Relaxed structures: Si0.96875Ge0.03125/Si0.90625Ge0.09375 on Si(001)

Each layer is strained to the substrate's lattice, and an alloy is one quasirandom cell.

A superlattice of the two layers (Ge4Si92), relaxed in r2SCAN:
96
Lattice="7.682 0 0 0 7.682 0 0 0 32.7156" pbc="T T T"
Si 3.844 0.001 0.67
Si 3.842 3.841 0.675
Si 7.68 3.843 0.678
Si 7.679 7.681 0.674
Si 1.921 0 2.024
Si 5.761 0 2.036
Si 1.921 3.842 2.034
Si 5.761 3.842 2.037
Si 1.921 1.915 3.388
Si 5.761 1.92 3.397
Si 1.921 5.767 3.388
Si 5.761 5.762 3.398
Si 0.004 1.916 4.752
Si 3.837 1.916 4.753
Si 0.004 5.766 4.752
Si 3.837 5.766 4.753
Si 0.001 0 6.121
Si 3.84 0 6.122
Si 0.024 3.841 6.099
Si 3.817 3.841 6.1
Si 1.92 0 7.483
Si 5.762 0 7.484
Si 1.92 3.841 7.482
Ge 5.762 3.841 7.482
Si 1.921 1.92 8.844
Si 1.92 5.762 8.844
Si 5.762 1.896 8.865
Si 5.762 5.786 8.865
Si 0.004 1.916 10.213
Si 3.837 1.916 10.213
Si 0.004 5.766 10.213
Si 3.837 5.766 10.213
Si 0.005 0 11.577
Si 3.836 0 11.577
Si 0 3.841 11.569
Si 3.841 3.841 11.569
Si 1.921 0 12.941
Si 5.761 0 12.932
Si 1.921 3.841 12.931
Si 5.761 3.841 12.93
Si 1.92 1.923 14.295
Si 5.762 1.921 14.291
Si 1.922 5.759 14.297
Si 5.76 5.761 14.292
Si 3.843 1.922 15.652
Si 7.68 1.922 15.652
Si 3.843 5.76 15.652
Si 7.68 5.76 15.652
Si 3.844 0.001 17.007
Si 7.679 0 17.008
Si 3.842 3.84 17.012
Si 7.681 3.841 17.012
Si 1.921 0.001 18.358
Si 5.761 0 18.372
Si 1.921 3.839 18.368
Si 5.761 3.841 18.374
Si 1.921 1.915 19.726
Si 5.761 1.92 19.735
Si 1.921 5.767 19.718
Si 5.761 5.761 19.736
Si 0.004 1.915 21.088
Si 3.837 1.915 21.094
Si 0.01 5.765 21.086
Si 3.831 5.765 21.088
Si 0.029 3.839 22.433
Si 3.812 3.844 22.44
Si 0.005 0 22.455
Si 3.836 7.678 22.462
Si 1.917 0.003 23.829
Si 1.916 3.837 23.828
Ge 5.765 3.862 23.807
Si 5.766 7.662 23.808
Si 1.92 1.92 25.202
Ge 5.761 1.894 25.226
Si 1.897 5.762 25.18
Si 5.786 5.786 25.201
Si 0.029 1.917 26.596
Si 3.811 1.917 26.597
Si 0.006 5.766 26.573
Ge 3.836 5.766 26.574
Si 0.005 3.845 27.94
Si 0.01 7.679 27.949
Si 3.831 0.02 27.971
Si 3.836 3.822 27.962
Si 5.766 0.004 29.307
Si 1.916 3.843 29.316
Si 5.766 3.837 29.306
Si 1.916 7.681 29.326
Si 1.915 1.923 30.679
Si 5.767 1.921 30.672
Si 1.92 5.759 30.68
Si 5.762 5.761 30.664
Si 3.843 1.922 32.028
Si 7.68 1.922 32.038
Si 3.845 5.76 32.03
Si 7.678 5.76 32.031
